Computed properties of Ba8ZnHg3As2P6 (P1)

This crystal was modelled from Ba2HgAs2 (Cmc21; itself a constructed crystal) by replacing 75% of the As by P in an ordered pattern, then rearranging the P and As atoms into a pattern of space group P1, then replacing 25% of the Hg by Zn in an ordered pattern.

How was it computed?
The geometry is from PBEsol (GPAW, 500 eV cutoff). Single-point runs followed with the hybrid HSE06 (VASP).

Computing times, on virtual CPUs of a shared Intel Xeon server
Method | k-points | One run
PBEsol (GPAW) | 3×3×3 | 8 min on 8 CPUs
r2SCAN (VASP) | 3×3×3 | not given
HSE06 (VASP) | 2×2×2 | not given
One run is the wall time to compute the 20-atom cell from scratch, at fixed geometry with those k-points, plus any analysis of its bands, orbitals and charges, which differs between methods.

Spin-orbit coupling is left out of the properties listed below, though the crystal holds Hg. The formation energy's elemental references include orthorhombic P.

Where are the atoms?
The crystal is triclinic (P1). Its primitive cell in fractional coordinates:
a, b, c = 8.738, 8.886, 9.086 Å; α, β, γ = 119.29°, 83.46°, 104.73°
P 0.6563 0.5269 0.225
P 0.6579 0.0316 0.2352
P 0.3342 0.9325 0.7245
P 0.1237 0.4425 0.3213
P 0.1224 0.9319 0.3037
P 0.8805 0.1229 0.8074
As 0.3384 0.4619 0.7296
As 0.8845 0.6213 0.7985
Ba 0.9206 0.7335 0.5011
Ba 0.9282 0.2316 0.5041
Ba 0.0784 0.5208 0.0083
Ba 0.0842 0.0263 0.0058
Ba 0.595 0.827 0.8474
Ba 0.5903 0.3121 0.8376
Ba 0.4111 0.7728 0.3416
Ba 0.4126 0.2742 0.3411
Zn 0.1902 0.624 0.6409
Hg 0.1968 0.118 0.6479
Hg 0.8088 0.7793 0.1516
Hg 0.8071 0.2773 0.1538

What does the calculation predict?
Band gap (eV): PBEsol gives 0.29, HSE06 gives 0.98
Formation energy (eV/atom): PBEsol gives −0.880
Volume per atom (Å³): PBEsol gives 29.75

The PBEsol gap is so narrow that the bands may be crossed or inverted. The machine-learned potential SevenNet-0 disagrees on the volume per atom, giving 32.50 Å³.

What is known of its stability?
At 0 K, the machine-learned potential SevenNet-0 finds no imaginary vibration in a supercell of 40 atoms.